Relaxed structures from a DFT study of these cases:
- an O vacancy with added Cl near the interface of amorphous HfO2 on amorphous In2O3
- an O vacancy near the interface of amorphous HfO2 on amorphous In2O3

They can include metastable forms and reference structures, such as a clean host or a free molecule. Learned potentials proposed many of the starting structures, and made any amorphous part.

A periodic cell (ClHf40In52O157, charge +3), relaxed in r2SCAN:
250
Lattice="11 0 0 0 11 0 0 0 26.2338" pbc="T T T"
O 7.798 3.716 0.013
O 10.89 9.506 0.024
O 9.549 7.169 0.311
Hf 7.721 8.149 0.253
O 5.848 9.432 0.27
O 0.099 4.566 0.406
Hf 5.75 5.401 0.353
In 1.917 5.697 0.523
O 4.034 6.377 0.458
In 9.83 0.266 0.636
O 1.073 0.805 0.604
O 7.723 0.93 0.733
O 2.782 3.685 0.988
O 2.84 9.655 1.118
In 5.749 0.312 1.42
In 4.319 8.216 1.391
In 0.821 2.914 1.459
O 3.805 1.26 1.593
O 6.616 7.066 1.621
O 8.678 9.376 1.668
O 9.936 2.006 1.9
In 10.771 8.305 1.936
O 1.597 7.223 2.042
In 7.941 2.842 2.1
O 5.632 4.543 2.131
In 2.164 0.129 2.476
O 6.122 1.97 2.681
In 4.22 3.032 2.731
O 1.047 4.729 2.923
O 8.276 4.675 3.117
O 0.253 10.14 3.076
O 5.668 10.117 3.235
O 1.414 1.931 3.311
O 4.325 7.429 3.366
In 7.551 9.159 3.365
In 6.499 5.912 3.486
In 10.189 5.31 3.652
In 2.397 6.39 3.781
O 10.066 7.433 3.755
In 10.331 1.407 3.928
O 8.29 1.932 4.105
O 3.536 4.478 4.191
O 7.195 7.551 4.519
O 2.729 10.506 4.494
In 6.367 0.898 4.589
O 4.361 1.954 4.664
In 1.614 3.575 4.694
O 10.467 3.391 4.79
In 4.284 8.991 4.826
In 0.843 9.54 5.049
O 7.928 10.388 4.971
O 2.286 7.991 5.27
O 6.429 4.973 5.425
In 8.316 3.557 5.483
O 1.303 5.555 5.581
O 10.772 0.423 5.691
O 9.255 5.46 5.703
In 8.98 7.486 5.678
In 4.829 3.659 5.834
In 3.238 0.812 6.131
O 6.716 2.36 6.216
O 5.145 10.639 6.156
O 1.874 2.521 6.477
O 10.407 8.842 6.485
O 4.652 7.852 6.609
In 9.05 10.527 6.663
In 10.793 4.873 7.016
In 2.65 6.677 7.002
In 6.03 6.28 7.136
O 7.586 7.83 7.231
O 4.201 5.13 7.263
O 9.666 3.033 7.413
In 0.368 1.527 7.541
O 4.248 2.26 7.479
O 1.924 10.817 7.58
In 5.772 9.266 7.839
In 6.046 1.293 7.851
O 1.59 4.968 8.148
O 7.458 10.711 8.071
O 10.16 6.448 8.281
O 10.188 0.025 8.401
In 2.97 3.531 8.504
O 7.307 5.11 8.58
In 0.394 9.159 8.563
O 1.792 7.63 8.657
O 4.763 10.864 8.995
In 8.342 7.074 9.067
O 5.833 7.584 9.116
In 8.714 3.42 9.291
O 1.549 2.08 9.389
In 2.707 0.241 9.55
O 6.65 2.323 9.587
In 0.716 5.997 9.734
O 9.583 8.78 9.708
O 10.449 4.306 9.954
In 8.7 10.754 9.964
In 6.036 4.434 10.124
O 4.051 4.084 10.18
O 1.353 9.92 10.408
O 9.363 1.759 10.6
In 5.652 0.741 10.816
O 6.789 9.97 10.837
In 0.387 2.846 11.081
In 5.837 7.96 11.125
O 7.825 4.196 11.239
O 7.92 7.192 11.162
O 3.665 0.896 11.326
O 1.629 4.733 11.502
O 0.41 7.115 11.478
O 5.703 5.833 11.743
In 9.629 8.241 11.829
In 1.857 8.625 11.907
In 3.631 5.189 11.96
O 3.588 7.399 12.009
O 9.089 10.301 12.046
In 8.313 2.528 12.343
O 6.702 1.205 12.537
In 7.678 5.702 12.731
O 1.003 1.581 12.805
O 10.22 3.658 12.828
In 3.136 1.923 13.01
In 0.173 5.509 12.976
O 4.427 3.489 13.145
O 5.785 8.78 13.079
In 7.223 10.304 13.215
O 9.388 6.769 13.447
O 0.122 8.966 13.365
In 10.453 10.935 13.454
O 2.928 9.305 13.565
O 9.265 1.614 14.011
Hf 4.251 7.848 14.034
O 7.214 3.716 14.1
O 3.876 5.806 14.123
O 1.492 4.05 14.205
Hf 0.134 2.68 14.593
O 6.552 6.007 14.58
O 8.76 9.554 14.636
O 3.695 0.985 14.776
Hf 5.251 4.279 14.824
O 0.607 6.449 14.869
O 6.063 7.269 15.132
In 2.25 10.497 15.061
O 0.496 0.587 15.217
Hf 10.329 8.041 15.172
O 6.923 0.517 15.267
Hf 7.995 2.414 15.526
Hf 2.298 5.461 15.521
O 9.707 3.784 15.584
O 1.12 8.941 15.865
O 3.536 3.82 15.969
O 3.126 7.243 16.039
Cl 4.499 9.493 16.091
O 5.943 2.76 16.207
Hf 5.06 0.942 16.384
O 8.905 6.631 16.356
Hf 8.218 10.372 16.486
O 9.269 1.095 16.584
O 0.913 2.56 16.61
O 5.65 5.331 16.823
O 9.81 9.152 16.89
Hf 6.955 6.96 16.988
O 7.007 8.91 17.091
Hf 9.391 4.849 17.255
O 8.065 3.327 17.406
O 1.734 5.106 17.404
Hf 0.099 0.917 17.483
O 3.4 1.03 17.546
Hf 2.103 8.239 17.468
Hf 2.559 3.183 17.688
O 6.183 0.205 17.884
Hf 6.275 3.995 18.079
O 0.389 7.329 18.055
O 0.991 10.23 18.241
O 7.685 5.568 18.403
O 4.463 3.242 18.538
O 8.571 10.44 18.691
O 10.587 4.501 18.789
O 3.241 9.277 18.771
O 5.802 7.633 18.913
Hf 10.069 8.806 18.919
O 1.476 1.744 18.995
O 10.05 1.656 19.077
Hf 6.655 9.604 19.058
O 2.846 6.864 19.219
Hf 2.789 0.155 19.377
Hf 1.138 5.857 19.394
O 8.313 7.939 19.379
O 2.209 3.997 19.635
O 6.043 4.511 20.134
Hf 0.207 3.001 20.172
Hf 7.103 6.52 20.283
Hf 4.05 8.064 20.318
O 4.951 10.065 20.286
Hf 8.933 0.635 20.455
Hf 4.167 3.522 20.534
O 0.074 7.501 20.532
O 10.392 10.033 20.484
O 3.857 1.513 20.623
O 7.162 1.815 20.615
O 7.327 10.248 21.004
O 8.52 5.19 21.134
O 0.32 4.933 21.207
O 1.899 10.752 21.239
O 9.568 2.538 21.373
O 5.472 7.087 21.364
Hf 5.688 0.624 21.578
Hf 7.457 3.537 21.781
O 2.689 8.107 21.836
Hf 0.794 9.116 21.791
O 3.264 4.701 21.901
O 1.15 2.486 21.956
Hf 9.918 6.455 22.049
O 7.919 7.508 22.016
O 5.365 2.828 22.19
O 9.274 0.221 22.46
O 10.016 8.527 22.761
O 4.232 10.992 22.794
Hf 2.439 1.058 22.883
O 6.431 4.956 22.941
Hf 8.118 9.599 22.906
Hf 1.407 4.422 23.006
O 0.775 6.514 23.092
Hf 10.208 1.851 23.334
Hf 6.388 6.941 23.363
O 6.773 0.385 23.478
O 8.154 2.905 23.53
O 6.19 8.949 23.549
Hf 4.476 4.42 23.557
O 2.989 2.852 23.797
O 4.505 6.5 23.77
O 1.198 9.102 23.819
O 0.773 0.658 23.855
Hf 2.616 7.352 23.912
O 10.781 3.733 23.964
O 9.375 6.265 24.016
O 2.554 5.258 24.471
Hf 5.029 10.332 24.561
Hf 10.496 7.944 24.783
O 8.575 9.053 24.837
O 3.121 0.461 24.91
O 3.555 8.925 24.866
O 9.34 1.261 25.067
Hf 7.394 1.873 25.122
O 6.875 6.618 25.333
O 5.105 3.869 25.41
In 9.472 4.741 25.43
O 5.496 1.123 25.601
O 1.333 7.381 25.57
Hf 1.819 10.094 25.626
In 3.601 2.273 25.88

A periodic cell (ClHf40In52O157, charge +3), relaxed in r2SCAN:
250
Lattice="11 0 0 0 11 0 0 0 26.2338" pbc="T T T"
O 7.801 3.726 0.012
O 10.885 9.512 0.027
O 9.544 7.169 0.304
Hf 7.719 8.164 0.251
O 5.854 9.448 0.26
O 0.105 4.577 0.409
Hf 5.738 5.414 0.354
In 1.917 5.714 0.528
O 4.028 6.396 0.467
In 9.834 0.278 0.632
O 1.075 0.804 0.612
O 7.724 0.94 0.736
O 2.784 3.695 0.991
O 2.85 9.652 1.127
In 5.75 0.322 1.419
In 4.347 8.229 1.413
In 0.826 2.923 1.466
O 3.805 1.265 1.595
O 6.598 7.094 1.627
O 8.678 9.377 1.671
O 9.94 2.013 1.9
In 10.762 8.312 1.943
In 7.944 2.848 2.101
O 5.628 4.553 2.13
O 1.581 7.225 2.054
In 2.168 0.129 2.483
O 6.122 1.978 2.683
In 4.219 3.035 2.735
O 1.051 4.727 2.929
O 8.282 4.691 3.088
O 0.253 10.143 3.083
O 5.663 10.111 3.223
O 1.417 1.931 3.314
O 4.32 7.427 3.381
In 7.544 9.152 3.364
In 6.507 5.909 3.486
In 10.19 5.306 3.652
In 2.394 6.39 3.787
O 10.058 7.431 3.756
In 10.331 1.401 3.926
O 8.29 1.938 4.104
O 3.537 4.473 4.199
O 7.189 7.548 4.524
O 2.729 10.501 4.499
In 6.368 0.896 4.587
O 4.363 1.946 4.666
In 1.613 3.572 4.701
O 10.468 3.386 4.785
In 4.281 8.984 4.841
O 7.931 10.391 4.961
In 0.844 9.538 5.055
O 2.286 7.988 5.281
O 6.437 4.959 5.422
In 8.324 3.544 5.502
O 1.302 5.552 5.585
O 10.768 0.419 5.692
O 9.256 5.452 5.701
In 8.981 7.478 5.678
In 4.835 3.65 5.836
In 3.24 0.805 6.135
O 6.72 2.346 6.222
O 5.146 10.626 6.158
O 1.874 2.515 6.483
O 10.409 8.833 6.486
O 4.651 7.842 6.626
In 9.048 10.514 6.659
In 10.792 4.876 7.022
In 2.653 6.668 7.009
In 6.037 6.269 7.133
O 7.59 7.823 7.226
O 4.206 5.121 7.265
O 9.669 3.026 7.406
In 0.367 1.513 7.542
O 4.252 2.249 7.476
O 1.923 10.807 7.583
In 6.043 1.275 7.853
In 5.776 9.253 7.851
O 1.591 4.966 8.15
O 7.457 10.696 8.064
O 10.144 6.437 8.295
O 10.187 0.01 8.399
In 2.962 3.515 8.495
O 7.308 5.088 8.567
In 0.394 9.151 8.571
O 1.788 7.62 8.662
O 4.759 10.854 9.002
In 8.319 7.072 9.08
O 5.879 7.573 9.126
In 8.722 3.416 9.282
O 1.548 2.062 9.388
In 2.706 0.226 9.56
O 6.655 2.296 9.591
In 0.71 5.992 9.737
O 9.585 8.767 9.714
O 10.462 4.29 9.945
In 8.693 10.74 9.959
In 6.036 4.392 10.105
O 4.046 4.033 10.175
O 1.367 9.895 10.423
O 9.376 1.745 10.583
In 5.644 0.735 10.829
O 6.791 9.976 10.835
In 0.395 2.834 11.076
In 5.812 7.935 11.146
O 7.843 4.179 11.221
O 7.917 7.191 11.182
O 3.658 0.879 11.347
O 1.63 4.72 11.501
O 0.43 7.106 11.493
O 5.718 5.765 11.703
In 9.641 8.232 11.831
In 3.635 5.197 11.923
O 3.687 7.408 11.938
In 1.918 8.586 11.9
O 9.095 10.295 12.039
In 8.331 2.515 12.314
O 6.705 1.222 12.549
In 7.682 5.679 12.732
O 0.992 1.568 12.803
O 10.217 3.647 12.823
In 3.123 1.938 13.015
In 0.175 5.494 12.977
O 5.779 8.822 13.079
O 4.427 3.491 13.152
In 7.226 10.306 13.198
O 0.134 8.965 13.372
In 10.452 10.934 13.441
O 9.382 6.76 13.454
O 2.949 9.179 13.606
O 9.241 1.615 14.005
O 7.211 3.838 14.132
O 3.716 5.804 14.071
Hf 4.346 7.794 14.101
O 1.476 4.026 14.213
O 6.18 6.305 14.247
Hf 0.12 2.663 14.598
O 8.769 9.575 14.625
O 3.662 0.973 14.772
Hf 5.217 4.341 14.801
O 0.572 6.435 14.88
In 2.233 10.453 15.014
O 0.494 0.57 15.213
O 6.195 7.397 15.204
Hf 10.329 8.044 15.163
O 6.909 0.538 15.285
Hf 7.97 2.438 15.504
Hf 2.251 5.463 15.525
O 9.699 3.781 15.583
O 1.124 8.908 15.873
O 3.543 3.867 15.982
O 3.174 7.194 16.089
Cl 4.434 9.516 16.139
O 5.917 2.791 16.174
Hf 5.038 0.968 16.378
O 8.902 6.618 16.365
Hf 8.233 10.39 16.464
O 9.268 1.119 16.569
O 0.912 2.564 16.605
O 5.798 5.371 16.702
O 9.797 9.143 16.883
Hf 7.013 7.021 17.093
O 6.967 8.982 17.078
Hf 9.389 4.835 17.259
O 8.051 3.315 17.402
O 1.699 5.107 17.421
Hf 0.093 0.932 17.484
Hf 2.127 8.232 17.472
O 3.393 1.079 17.561
Hf 2.55 3.196 17.698
O 6.125 0.264 17.921
Hf 6.278 4.023 18.044
O 0.402 7.346 18.068
O 0.97 10.246 18.238
O 7.695 5.552 18.434
O 4.457 3.318 18.522
O 8.56 10.462 18.681
O 10.572 4.51 18.806
O 3.214 9.29 18.802
O 5.798 7.656 18.921
Hf 10.075 8.818 18.91
O 1.462 1.76 19.001
Hf 6.632 9.657 19.047
O 10.041 1.674 19.077
O 2.853 6.863 19.231
O 8.297 7.926 19.296
Hf 2.782 0.179 19.382
Hf 1.136 5.867 19.401
O 2.203 4.003 19.644
O 6.047 4.529 20.125
Hf 0.2 3.014 20.18
Hf 7.101 6.531 20.297
Hf 4.045 8.078 20.333
O 4.939 10.077 20.301
Hf 8.926 0.651 20.451
Hf 4.17 3.55 20.53
O 0.063 7.516 20.537
O 10.378 10.041 20.482
O 3.868 1.538 20.598
O 7.158 1.829 20.618
O 7.323 10.263 20.996
O 8.52 5.206 21.144
O 0.321 4.95 21.216
O 1.889 10.778 21.245
O 9.559 2.556 21.374
O 5.467 7.093 21.372
Hf 5.68 0.644 21.577
Hf 7.455 3.55 21.779
O 2.679 8.12 21.842
Hf 0.786 9.136 21.793
O 3.261 4.715 21.904
O 1.139 2.501 21.969
O 7.919 7.534 21.997
Hf 9.919 6.468 22.054
O 5.36 2.848 22.188
O 9.27 0.239 22.457
O 4.223 0.023 22.798
O 10.013 8.546 22.765
Hf 2.423 1.073 22.9
O 6.431 4.971 22.939
Hf 8.113 9.62 22.904
Hf 1.401 4.436 23.017
O 0.764 6.528 23.11
Hf 10.198 1.872 23.336
Hf 6.394 6.953 23.368
O 6.768 0.395 23.474
O 8.145 2.912 23.527
O 6.186 8.961 23.542
Hf 4.475 4.434 23.557
O 2.983 2.867 23.805
O 4.511 6.514 23.778
O 1.197 9.12 23.82
O 0.758 0.676 23.866
Hf 2.618 7.368 23.916
O 10.77 3.756 23.968
O 9.355 6.285 24.014
O 2.555 5.276 24.474
Hf 5.028 10.348 24.557
Hf 10.496 7.959 24.781
O 8.569 9.065 24.835
O 3.114 0.468 24.919
O 3.558 8.938 24.861
O 9.334 1.273 25.068
Hf 7.392 1.892 25.128
O 6.871 6.628 25.34
O 5.104 3.882 25.41
In 9.47 4.776 25.448
O 5.494 1.138 25.6
O 1.338 7.406 25.576
Hf 1.823 10.09 25.641
In 3.6 2.283 25.884

A periodic cell (ClHf40In52O157, charge +2, net moment 1 μB), relaxed in r2SCAN:
250
Lattice="11 0 0 0 11 0 0 0 26.2338" pbc="T T T"
O 10.884 9.518 0.018
Hf 7.695 8.194 0.23
O 5.845 9.523 0.237
Hf 5.475 5.572 0.277
O 9.505 7.176 0.268
O 10.944 4.602 0.464
O 3.795 6.554 0.511
In 9.812 0.252 0.631
O 1.064 0.861 0.563
O 7.725 0.901 0.739
In 1.735 5.746 0.738
O 2.703 3.731 0.963
O 2.798 9.737 1.12
In 5.726 0.393 1.378
In 0.766 2.909 1.378
In 4.321 8.358 1.457
O 3.783 1.33 1.569
O 6.44 7.284 1.655
O 8.669 9.369 1.67
O 9.914 2 1.877
In 10.708 8.385 1.926
In 7.946 2.888 2.03
O 5.533 4.679 2.043
O 1.508 7.357 2.155
In 2.146 0.19 2.468
O 6.107 2.07 2.631
In 4.196 3.11 2.684
O 1.052 4.829 2.887
O 8.228 4.731 3.065
O 0.198 10.239 3.08
O 5.605 10.175 3.181
O 1.385 1.994 3.268
In 7.458 9.174 3.321
In 6.446 5.97 3.43
O 4.255 7.501 3.412
In 10.153 5.346 3.583
O 10.01 7.459 3.729
In 2.365 6.476 3.837
In 10.306 1.426 3.9
O 8.273 1.993 4.063
O 3.518 4.523 4.172
In 6.354 0.955 4.535
O 7.15 7.579 4.511
O 2.691 10.558 4.489
O 4.342 1.993 4.62
O 10.455 3.443 4.729
In 1.601 3.613 4.654
In 4.246 9.049 4.859
O 7.922 10.438 4.887
In 0.814 9.592 5.036
O 2.248 8.059 5.338
In 8.285 3.617 5.429
O 6.406 5.015 5.377
O 1.324 5.579 5.588
In 8.961 7.516 5.628
O 10.755 0.477 5.686
O 9.25 5.487 5.68
In 4.812 3.696 5.795
In 3.229 0.854 6.119
O 5.133 10.683 6.12
O 6.703 2.41 6.172
O 1.855 2.551 6.453
O 10.385 8.873 6.457
O 4.653 7.891 6.599
In 9.04 10.554 6.607
In 10.8 4.888 6.983
In 2.665 6.713 7.026
In 6.032 6.301 7.112
O 4.199 5.152 7.249
O 7.612 7.843 7.214
O 4.25 2.294 7.438
O 9.706 3.05 7.424
In 0.365 1.542 7.543
O 1.911 10.84 7.595
In 6.045 1.317 7.797
In 5.808 9.289 7.842
O 7.458 10.75 7.964
O 1.59 4.984 8.154
O 10.2 6.45 8.257
O 10.182 0.026 8.387
In 2.966 3.539 8.481
O 7.334 5.077 8.551
In 0.415 9.193 8.563
O 1.802 7.662 8.672
O 4.732 10.891 8.932
In 8.382 7.048 9.02
O 5.8 7.517 9.002
In 8.744 3.393 9.312
O 1.56 2.081 9.398
In 2.703 0.235 9.577
O 6.694 2.277 9.552
In 0.725 6.018 9.734
O 9.636 8.769 9.703
O 10.437 4.341 10.011
In 8.718 10.729 9.95
In 6.048 4.36 10.071
O 4.06 3.992 10.169
O 1.369 9.922 10.499
O 6.829 9.888 10.515
O 9.415 1.718 10.64
In 5.704 0.629 10.757
In 5.837 7.893 10.985
In 0.41 2.86 11.086
O 7.955 7.145 11.085
O 7.817 4.118 11.253
O 3.727 0.767 11.364
O 1.651 4.713 11.501
O 0.48 7.122 11.496
O 5.712 5.769 11.637
O 3.703 7.397 11.801
In 9.666 8.201 11.801
In 3.652 5.189 11.911
In 1.984 8.575 11.951
O 9.079 10.225 12.103
In 8.32 2.476 12.399
O 6.76 1.069 12.463
In 7.669 5.694 12.666
O 1.084 1.575 12.791
O 10.24 3.603 12.854
O 5.945 8.733 12.868
In 3.23 1.833 13.028
In 0.191 5.467 12.958
O 4.422 3.469 13.133
In 7.282 10.251 13.347
In 10.63 10.976 13.267
O 9.422 6.739 13.379
O 0.191 8.988 13.42
O 3.096 9.086 13.717
O 9.34 1.521 14.033
Hf 4.591 7.755 14.005
O 7.247 3.53 14.135
O 3.849 5.819 14.118
O 1.462 4.037 14.257
O 6.481 6.072 14.346
Hf 0.16 2.624 14.624
O 3.777 0.794 14.774
Hf 5.323 4.31 14.755
O 0.667 6.469 14.769
O 8.596 9.227 14.777
In 2.314 10.309 15.13
O 0.584 0.442 15.177
O 6.979 0.455 15.197
Hf 10.325 7.977 15.155
O 5.777 8.301 15.429
Hf 2.304 5.465 15.533
Hf 8.038 2.32 15.602
O 9.727 3.688 15.664
O 3.545 3.83 15.945
O 1.224 8.701 15.993
O 5.944 2.775 16.236
O 9.047 6.58 16.153
O 3.041 7.269 16.221
Hf 6.968 6.978 16.257
Hf 5.094 0.959 16.351
O 9.267 0.945 16.621
O 0.94 2.42 16.593
O 5.64 5.448 16.615
Hf 8.168 10.226 16.563
O 10.015 9.254 16.925
Cl 4.167 9.652 16.975
Hf 9.351 4.863 17.268
O 1.628 5.028 17.37
Hf 0.148 0.792 17.472
O 8.024 3.361 17.455
O 7.321 8.569 17.485
O 6.477 0.157 17.608
O 3.644 1.305 17.678
Hf 2.561 3.161 17.683
Hf 2.221 8.239 17.803
Hf 6.242 4.163 18.002
O 1.394 10.251 18.049
O 0.456 7.319 18.133
O 7.575 5.774 18.207
O 4.399 3.598 18.555
O 10.512 4.456 18.804
O 8.559 10.256 18.832
O 1.481 1.681 18.975
Hf 10.083 8.699 18.989
O 10.07 1.55 19.066
Hf 6.528 9.749 19.09
O 2.936 6.596 19.226
Hf 2.909 0.161 19.45
Hf 1.081 5.766 19.406
O 5.733 7.942 19.494
O 3.014 9.08 19.566
O 2.121 3.941 19.656
O 8.943 7.375 19.838
O 4.953 10.801 19.874
O 6.146 4.531 20.08
Hf 0.202 2.929 20.158
Hf 7.106 6.489 20.233
O 10.538 10.01 20.402
Hf 8.921 0.602 20.454
Hf 4.12 3.644 20.54
O 7.206 1.824 20.595
O 0.417 7.511 20.619
Hf 3.961 7.585 20.606
O 3.635 1.717 20.808
O 7.187 10.259 21.021
O 0.253 4.951 21.188
O 9.563 2.521 21.343
O 8.431 5.206 21.252
O 1.919 10.806 21.285
Hf 5.639 0.791 21.552
O 5.476 6.643 21.575
Hf 7.474 3.529 21.812
Hf 0.891 9.129 21.82
O 3.246 4.847 21.877
Hf 9.855 6.602 21.888
O 1.072 2.511 21.999
O 7.809 7.636 22.002
O 5.39 2.878 22.123
O 2.75 7.985 22.14
O 9.276 0.185 22.404
O 10.017 8.582 22.682
O 4.251 10.941 22.724
Hf 2.479 1.107 22.845
Hf 8.03 9.6 22.906
Hf 1.307 4.488 23.016
O 6.488 4.8 23.192
O 0.572 6.48 23.226
Hf 10.225 1.825 23.306
Hf 6.571 6.806 23.436
O 6.767 0.339 23.48
O 8.211 2.795 23.497
Hf 4.451 4.465 23.583
O 6.164 8.843 23.646
O 0.81 0.626 23.837
O 3.011 2.894 23.753
O 9.115 6.325 23.891
O 1.171 9.046 23.89
O 10.754 3.712 24.014
O 4.64 6.457 24.093
Hf 2.649 7.328 24.138
O 2.536 5.258 24.429
Hf 5.041 10.332 24.539
Hf 10.465 7.908 24.726
O 8.568 9.056 24.816
O 3.15 0.502 24.859
O 9.365 1.153 25.028
O 3.531 8.972 24.952
Hf 7.442 1.825 25.111
In 9.393 4.817 25.357
O 4.987 3.926 25.473
O 6.923 6.562 25.471
O 5.501 1.172 25.561
O 1.233 7.307 25.642
Hf 1.787 10.181 25.583
In 3.574 2.311 25.857
O 7.87 3.602 26.177

A periodic cell (ClHf40In52O157, charge +1), relaxed in r2SCAN:
250
Lattice="11 0 0 0 11 0 0 0 26.2338" pbc="T T T"
O 9.529 7.138 0.234
Hf 7.735 8.132 0.19
Hf 5.692 5.42 0.334
O 5.842 9.451 0.288
O 0.052 4.583 0.407
In 1.864 5.712 0.469
O 3.98 6.382 0.512
In 9.83 0.279 0.61
O 1.03 0.798 0.644
O 7.713 0.938 0.75
O 2.751 3.683 1.013
O 2.784 9.618 1.155
In 5.737 0.324 1.423
In 4.325 8.241 1.374
In 0.786 2.925 1.453
O 3.784 1.25 1.621
O 6.6 7.1 1.62
O 8.663 9.351 1.644
O 9.91 2.021 1.905
In 10.726 8.299 1.877
O 1.51 7.182 2.04
In 7.918 2.849 2.067
O 5.616 4.554 2.121
In 2.125 0.125 2.47
O 6.1 1.987 2.688
In 4.196 3.04 2.724
O 1.003 4.707 2.943
O 0.211 10.131 3.079
O 8.236 4.652 3.173
O 5.651 10.124 3.246
O 1.379 1.926 3.327
In 7.528 9.139 3.328
O 4.296 7.433 3.36
In 6.452 5.933 3.473
In 10.161 5.324 3.655
O 10.001 7.442 3.731
In 2.371 6.382 3.754
In 10.304 1.403 3.925
O 8.265 1.911 4.098
O 3.506 4.48 4.19
O 7.141 7.562 4.525
O 2.697 10.504 4.51
In 6.352 0.889 4.586
O 4.336 1.955 4.669
In 1.581 3.569 4.697
O 10.428 3.391 4.819
In 4.26 8.992 4.819
In 0.804 9.524 5.028
O 7.915 10.357 4.959
O 2.254 7.981 5.252
In 8.267 3.581 5.425
O 6.388 4.992 5.428
O 1.268 5.553 5.581
O 10.753 0.427 5.7
O 9.219 5.476 5.71
In 8.934 7.502 5.668
In 4.804 3.662 5.827
In 3.215 0.812 6.139
O 6.699 2.368 6.211
O 5.122 10.645 6.165
O 1.856 2.524 6.485
O 10.38 8.841 6.485
O 4.62 7.864 6.611
In 9.03 10.533 6.657
In 10.756 4.865 7.011
In 2.611 6.682 6.986
In 5.995 6.287 7.156
O 7.562 7.83 7.248
O 4.161 5.137 7.251
O 4.234 2.27 7.48
O 9.661 3.027 7.451
In 0.345 1.531 7.55
O 1.906 10.832 7.617
In 5.746 9.279 7.85
In 6.032 1.31 7.86
O 7.437 10.722 8.057
O 1.557 4.973 8.151
O 10.138 6.444 8.28
O 10.161 0.026 8.413
In 2.954 3.548 8.494
O 7.282 5.113 8.597
O 1.764 7.644 8.644
In 0.385 9.188 8.582
O 4.741 10.89 9.009
In 8.332 7.069 9.077
O 5.783 7.582 9.109
In 8.696 3.417 9.318
O 1.537 2.098 9.392
In 2.696 0.267 9.589
O 6.647 2.325 9.602
In 0.691 6.015 9.73
O 9.58 8.781 9.736
O 10.417 4.329 9.984
In 8.672 10.744 9.987
O 4.05 4.101 10.159
In 6.043 4.432 10.168
O 1.345 9.936 10.446
O 9.356 1.748 10.631
In 5.647 0.741 10.85
O 6.773 9.974 10.783
In 0.378 2.861 11.074
In 5.84 7.968 11.116
O 7.894 7.178 11.159
O 7.818 4.214 11.284
O 3.661 0.933 11.362
O 1.62 4.734 11.486
O 0.416 7.128 11.479
O 5.686 5.823 11.773
In 3.614 5.186 11.938
O 3.632 7.435 11.941
In 9.603 8.21 11.862
In 1.864 8.621 11.938
O 9.053 10.271 12.1
In 8.315 2.557 12.382
O 6.726 1.194 12.549
O 1.002 1.577 12.748
O 10.243 3.639 12.844
In 7.596 5.744 12.838
In 0.163 5.494 12.966
In 3.115 1.979 13.054
O 4.483 3.486 13.141
O 5.878 8.734 13.086
In 7.254 10.312 13.333
In 10.543 10.988 13.324
O 9.382 6.726 13.422
O 0.105 8.979 13.379
O 2.929 9.227 13.617
O 9.289 1.613 14.013
O 3.792 5.796 14.041
Hf 4.309 7.792 13.991
O 7.272 3.858 14.173
O 1.551 3.989 14.218
Hf 0.168 2.655 14.605
O 6.323 6.458 14.573
O 3.595 0.972 14.797
Hf 5.276 4.407 14.803
O 0.655 6.418 14.79
O 8.683 9.381 14.778
O 0.492 0.536 15.136
O 7.036 0.555 15.215
Hf 10.442 8.072 15.219
In 2.248 10.407 15.196
Hf 2.315 5.496 15.55
Hf 8.057 2.395 15.57
O 9.769 3.746 15.643
Cl 4.867 9.525 15.707
O 3.587 3.852 15.938
O 1.232 8.728 15.851
O 3.303 7.232 16.058
Hf 5.089 0.994 16.245
O 5.988 2.802 16.172
O 9.104 6.598 16.243
Hf 7.105 6.852 16.452
O 9.275 1.038 16.613
O 0.961 2.457 16.595
Hf 8.193 10.321 16.591
O 5.683 5.383 16.705
O 9.99 9.321 16.993
O 7.074 8.655 17.14
Hf 9.438 4.83 17.307
Hf 0.19 0.817 17.441
O 1.728 5.027 17.388
O 8.095 3.323 17.461
O 6.329 0.189 17.645
O 3.707 1.206 17.626
Hf 2.35 8.334 17.587
O 1.726 10.431 17.576
Hf 2.618 3.115 17.69
Hf 6.304 4.084 18.034
O 0.532 7.327 18.042
O 7.658 5.7 18.198
O 4.06 9.284 18.332
O 4.46 3.525 18.521
O 10.62 4.445 18.804
O 8.399 10.168 18.78
O 10.087 1.54 19.047
O 1.523 1.62 18.97
Hf 10.098 8.601 18.964
Hf 6.324 9.678 18.982
O 3.004 6.764 19.147
O 5.918 7.746 19.233
Hf 2.949 0.01 19.356
Hf 1.22 5.83 19.37
O 2.204 3.908 19.636
O 2.117 9.121 19.744
O 8.829 7.402 19.788
O 6.144 4.504 20.111
Hf 0.24 2.916 20.165
O 10.532 10.038 20.247
Hf 7.061 6.477 20.319
Hf 4.009 8.065 20.314
Hf 8.886 0.556 20.377
O 4.774 10.187 20.388
O 3.953 1.584 20.517
Hf 4.178 3.559 20.524
O 0.299 7.421 20.534
O 7.163 1.795 20.584
O 7.178 10.229 20.981
O 0.329 4.909 21.175
O 8.502 5.141 21.193
O 9.556 2.502 21.319
O 1.928 10.957 21.344
O 5.356 6.939 21.452
Hf 5.65 0.694 21.61
Hf 0.995 9.156 21.592
Hf 7.471 3.515 21.777
O 3.223 4.661 21.934
Hf 9.885 6.55 21.855
O 1.094 2.492 22.019
O 2.809 8.047 21.985
O 7.805 7.537 22.051
O 5.369 2.84 22.194
O 9.266 0.168 22.343
O 10.03 8.566 22.583
Hf 8.065 9.569 22.847
O 4.217 0.101 22.869
Hf 2.365 1.073 22.992
Hf 1.322 4.457 23.009
O 6.423 4.912 22.999
O 0.711 6.513 23.12
Hf 10.164 1.833 23.296
Hf 6.322 6.913 23.356
O 6.776 0.374 23.502
O 8.16 2.854 23.516
Hf 4.445 4.389 23.578
O 6.142 8.932 23.597
O 1.207 9.121 23.751
O 2.983 2.851 23.864
O 9.343 6.3 23.907
O 4.481 6.431 23.922
Hf 2.61 7.345 23.926
O 0.706 0.683 23.967
O 10.73 3.703 23.981
O 2.468 5.254 24.507
Hf 10.492 7.941 24.617
Hf 5.002 10.333 24.574
O 8.581 9.024 24.761
O 3.55 8.904 24.915
O 3.08 0.422 24.995
O 9.285 1.178 25.023
Hf 7.382 1.849 25.108
O 6.865 6.595 25.346
In 9.442 4.817 25.378
O 5.067 3.858 25.451
O 5.476 1.127 25.618
O 1.299 7.461 25.571
Hf 1.777 10.019 25.615
In 3.571 2.258 25.907
O 7.813 3.706 26.226
O 10.841 9.499 26.231
